Relaxed structures from a DFT study of these cases:
- trimethylindium adsorbed on bare TiN(100)
- the reaction InMe3 → InMe2* + Me* (InMe3 = trimethylindium) on bare TiN(100)
- the reaction InMe3 → C3H8In* + H* (by C-H scission, with the H going to the surface's N; InMe3 = trimethylindium) on bare TiN(100)
- the reaction InMe3 → C3H8In* + H* (by C-H scission, on the surface's metal atoms; InMe3 = trimethylindium) on bare TiN(100)

They can include metastable forms and reference structures, such as a clean host or a free molecule. Learned potentials proposed many of the starting structures, and made any amorphous part.

A slab (C3H9InN52Ti52), relaxed in r2SCAN+rVV10 with the first 52 atoms held:
117
Lattice="10.77 0 0 0 10.77 0 0 0 27.5" pbc="T T F"
N 0 0 6
Ti 2.071 0.414 6
N 4.142 0.828 6
Ti 6.214 1.243 6
N 8.285 1.657 6
Ti 10.356 2.071 6
N 1.657 2.485 6
Ti 3.728 2.9 6
N 5.799 3.314 6
Ti 7.87 3.728 6
N 9.942 4.142 6
Ti 1.243 4.557 6
N 3.314 4.971 6
Ti 5.385 5.385 6
N 7.456 5.799 6
Ti 9.527 6.214 6
N 0.828 6.628 6
Ti 2.9 7.042 6
N 4.971 7.456 6
Ti 7.042 7.87 6
N 9.113 8.285 6
Ti 0.414 8.699 6
N 2.485 9.113 6
Ti 4.557 9.527 6
N 6.628 9.942 6
Ti 8.699 10.356 6
Ti 0 0 8.112
N 2.071 0.414 8.112
Ti 4.142 0.828 8.112
N 6.214 1.243 8.112
Ti 8.285 1.657 8.112
N 10.356 2.071 8.112
Ti 1.657 2.485 8.112
N 3.728 2.9 8.112
Ti 5.799 3.314 8.112
N 7.87 3.728 8.112
Ti 9.942 4.142 8.112
N 1.243 4.557 8.112
Ti 3.314 4.971 8.112
N 5.385 5.385 8.112
Ti 7.456 5.799 8.112
N 9.527 6.214 8.112
Ti 0.828 6.628 8.112
N 2.9 7.042 8.112
Ti 4.971 7.456 8.112
N 7.042 7.87 8.112
Ti 9.113 8.285 8.112
N 0.414 8.699 8.112
Ti 2.485 9.113 8.112
N 4.557 9.527 8.112
Ti 6.628 9.942 8.112
N 8.699 10.356 8.112
N 10.767 0.002 10.24
Ti 2.07 0.415 10.225
N 4.143 0.831 10.237
Ti 6.215 1.251 10.225
N 8.284 1.665 10.243
Ti 10.348 2.111 10.223
N 1.653 2.491 10.238
Ti 3.722 2.91 10.226
N 5.807 3.318 10.245
Ti 7.893 3.766 10.226
Ti 5.413 5.389 10.229
N 7.46 5.801 10.239
Ti 2.894 7.028 10.241
N 4.972 7.454 10.243
Ti 7.052 7.84 10.223
N 9.115 8.275 10.246
Ti 0.414 8.676 10.225
N 2.487 9.109 10.238
Ti 4.562 9.525 10.223
N 6.631 9.937 10.237
Ti 8.698 10.354 10.225
N 9.94 4.144 10.26
Ti 1.21 4.569 10.251
N 3.314 4.971 10.25
Ti 9.518 6.178 10.253
N 0.823 6.625 10.254
Ti 4.151 0.829 12.23
Ti 8.283 1.643 12.236
Ti 1.663 2.459 12.229
Ti 5.802 3.308 12.238
Ti 4.972 7.462 12.241
Ti 9.099 8.292 12.239
Ti 2.492 9.124 12.232
Ti 6.628 9.948 12.229
Ti 10.767 10.759 12.225
N 10.36 2.053 12.34
Ti 3.351 4.965 12.257
Ti 0.831 6.666 12.304
N 2.072 0.415 12.389
N 6.214 1.243 12.388
N 3.733 2.89 12.361
N 7.861 3.718 12.35
N 1.261 4.556 12.386
N 5.375 5.382 12.358
N 9.524 6.215 12.38
N 2.911 7.051 12.371
N 7.039 7.888 12.354
N 0.412 8.716 12.351
N 4.56 9.53 12.385
N 8.698 10.356 12.39
Ti 7.44 5.814 12.462
Ti 9.891 4.111 12.564
H 7.348 5.869 14.213
H 0.384 7.701 14.485
C 9.976 3.899 14.668
H 3.964 4.806 14.712
In 1.138 4.824 14.84
H 9.95 2.884 15.069
C 1.036 7.039 15.058
H 2.035 7.476 15.102
H 3.408 3.191 15.19
H 9.238 4.531 15.169
C 3.207 4.256 15.289
H 0.61 7.051 16.068
H 3.368 4.552 16.328

A slab (C3H9InN52Ti52), relaxed in r2SCAN+rVV10 with the first 52 atoms held:
117
Lattice="10.77 0 0 0 10.77 0 0 0 27.5" pbc="T T F"
N 0 0 6
Ti 2.071 0.414 6
N 4.142 0.828 6
Ti 6.214 1.243 6
N 8.285 1.657 6
Ti 10.356 2.071 6
N 1.657 2.485 6
Ti 3.728 2.9 6
N 5.799 3.314 6
Ti 7.87 3.728 6
N 9.942 4.142 6
Ti 1.243 4.557 6
N 3.314 4.971 6
Ti 5.385 5.385 6
N 7.456 5.799 6
Ti 9.527 6.214 6
N 0.828 6.628 6
Ti 2.9 7.042 6
N 4.971 7.456 6
Ti 7.042 7.87 6
N 9.113 8.285 6
Ti 0.414 8.699 6
N 2.485 9.113 6
Ti 4.557 9.527 6
N 6.628 9.942 6
Ti 8.699 10.356 6
Ti 0 0 8.112
N 2.071 0.414 8.112
Ti 4.142 0.828 8.112
N 6.214 1.243 8.112
Ti 8.285 1.657 8.112
N 10.356 2.071 8.112
Ti 1.657 2.485 8.112
N 3.728 2.9 8.112
Ti 5.799 3.314 8.112
N 7.87 3.728 8.112
Ti 9.942 4.142 8.112
N 1.243 4.557 8.112
Ti 3.314 4.971 8.112
N 5.385 5.385 8.112
Ti 7.456 5.799 8.112
N 9.527 6.214 8.112
Ti 0.828 6.628 8.112
N 2.9 7.042 8.112
Ti 4.971 7.456 8.112
N 7.042 7.87 8.112
Ti 9.113 8.285 8.112
N 0.414 8.699 8.112
Ti 2.485 9.113 8.112
N 4.557 9.527 8.112
Ti 6.628 9.942 8.112
N 8.699 10.356 8.112
Ti 2.071 0.409 10.224
N 4.142 0.829 10.238
Ti 6.213 1.267 10.238
N 8.285 1.663 10.246
Ti 10.351 2.085 10.221
N 1.656 2.491 10.243
Ti 3.736 2.902 10.226
Ti 7.86 3.749 10.246
Ti 1.228 4.589 10.229
N 3.313 4.971 10.242
Ti 5.399 5.373 10.247
Ti 9.543 6.203 10.247
N 0.826 6.624 10.244
Ti 2.868 7.035 10.223
N 4.966 7.452 10.241
Ti 7.052 7.848 10.222
N 9.115 8.282 10.241
Ti 0.421 8.658 10.221
N 2.486 9.11 10.238
Ti 4.559 9.529 10.224
N 6.629 9.942 10.241
Ti 8.698 10.36 10.225
N 0.002 10.764 10.239
N 5.799 3.318 10.262
N 9.938 4.142 10.257
N 7.461 5.802 10.266
Ti 0.006 0.007 12.227
Ti 4.141 0.823 12.235
Ti 1.661 2.469 12.23
Ti 3.299 4.976 12.234
Ti 4.971 7.464 12.227
Ti 9.118 8.294 12.235
Ti 2.483 9.11 12.234
Ti 6.625 9.941 12.232
Ti 8.305 1.62 12.255
N 10.37 2.056 12.346
Ti 5.779 3.312 12.343
N 7.849 3.736 12.309
Ti 9.977 4.126 12.297
N 9.537 6.221 12.346
N 2.072 0.41 12.387
N 6.214 1.23 12.371
N 3.714 2.894 12.366
N 1.244 4.546 12.373
N 5.365 5.398 12.373
Ti 7.434 5.839 12.366
N 2.904 7.046 12.353
N 7.039 7.89 12.359
N 0.413 8.705 12.357
N 4.555 9.527 12.385
N 8.705 10.355 12.389
Ti 0.824 6.633 12.545
H 4.965 3.395 14.43
H 6.489 6.509 14.608
In 8.071 3.77 14.657
C 0.899 6.674 14.688
C 7.454 6.048 14.847
H 8.235 6.81 14.854
C 5.884 3.097 14.963
H 5.83 2.024 15.146
H 1.499 5.841 15.071
H 10.665 6.575 15.115
H 1.337 7.605 15.063
H 5.768 3.613 15.923
H 7.332 5.752 15.898

A slab (C3H9InN52Ti52), relaxed in r2SCAN+rVV10 with the first 52 atoms held:
117
Lattice="10.77 0 0 0 10.77 0 0 0 27.5" pbc="T T F"
N 0 0 6
Ti 2.071 0.414 6
N 4.142 0.828 6
Ti 6.214 1.243 6
N 8.285 1.657 6
Ti 10.356 2.071 6
N 1.657 2.485 6
Ti 3.728 2.9 6
N 5.799 3.314 6
Ti 7.87 3.728 6
N 9.942 4.142 6
Ti 1.243 4.557 6
N 3.314 4.971 6
Ti 5.385 5.385 6
N 7.456 5.799 6
Ti 9.527 6.214 6
N 0.828 6.628 6
Ti 2.9 7.042 6
N 4.971 7.456 6
Ti 7.042 7.87 6
N 9.113 8.285 6
Ti 0.414 8.699 6
N 2.485 9.113 6
Ti 4.557 9.527 6
N 6.628 9.942 6
Ti 8.699 10.356 6
Ti 0 0 8.112
N 2.071 0.414 8.112
Ti 4.142 0.828 8.112
N 6.214 1.243 8.112
Ti 8.285 1.657 8.112
N 10.356 2.071 8.112
Ti 1.657 2.485 8.112
N 3.728 2.9 8.112
Ti 5.799 3.314 8.112
N 7.87 3.728 8.112
Ti 9.942 4.142 8.112
N 1.243 4.557 8.112
Ti 3.314 4.971 8.112
N 5.385 5.385 8.112
Ti 7.456 5.799 8.112
N 9.527 6.214 8.112
Ti 0.828 6.628 8.112
N 2.9 7.042 8.112
Ti 4.971 7.456 8.112
N 7.042 7.87 8.112
Ti 9.113 8.285 8.112
N 0.414 8.699 8.112
Ti 2.485 9.113 8.112
N 4.557 9.527 8.112
Ti 6.628 9.942 8.112
N 8.699 10.356 8.112
N -0.001 0.002 10.238
Ti 2.073 0.414 10.221
N 4.143 0.829 10.237
Ti 6.213 1.246 10.22
N 8.284 1.659 10.24
Ti 10.353 2.085 10.229
N 1.657 2.486 10.238
Ti 3.726 2.9 10.221
N 5.801 3.315 10.24
Ti 7.881 3.744 10.247
N 9.939 4.143 10.248
Ti 1.226 4.557 10.233
N 3.313 4.971 10.241
Ti 5.398 5.386 10.229
N 7.457 5.8 10.247
N 0.826 6.625 10.241
Ti 2.897 7.041 10.227
N 4.971 7.456 10.239
Ti 7.047 7.859 10.233
N 9.114 8.281 10.241
Ti 0.413 8.692 10.22
N 2.486 9.113 10.237
Ti 4.559 9.529 10.221
N 6.628 9.94 10.239
Ti 8.698 10.352 10.225
Ti 9.519 6.201 10.269
Ti 0.006 0.007 12.23
Ti 4.143 0.827 12.233
Ti 8.276 1.644 12.234
Ti 1.671 2.483 12.233
Ti 5.797 3.302 12.233
Ti 3.319 4.967 12.233
Ti 0.868 6.643 12.238
Ti 4.956 7.464 12.234
Ti 9.115 8.327 12.236
Ti 2.486 9.123 12.232
Ti 6.621 9.941 12.233
Ti 9.955 4.097 12.291
Ti 7.407 5.8 12.286
N 2.075 0.414 12.387
N 6.21 1.24 12.387
N 10.361 2.057 12.371
N 3.729 2.897 12.388
N 7.863 3.716 12.389
N 1.255 4.555 12.374
N 5.37 5.382 12.374
N 9.534 6.226 12.444
N 2.899 7.046 12.397
N 7.035 7.881 12.374
N 0.419 8.707 12.361
N 4.556 9.531 12.387
N 8.699 10.356 12.397
H 10.109 3.153 14.479
H 6.501 5.565 14.504
In 9.392 6.002 14.761
C 10.288 4.017 15.128
C 7.221 6.081 15.148
H 0.844 7.652 15.136
H 10.162 8.655 15.179
H 0.596 4.122 15.262
H 6.892 7.115 15.262
C 10.578 7.692 15.482
H 9.838 3.742 16.088
H 7.14 5.578 16.117
H 10.586 7.653 16.574
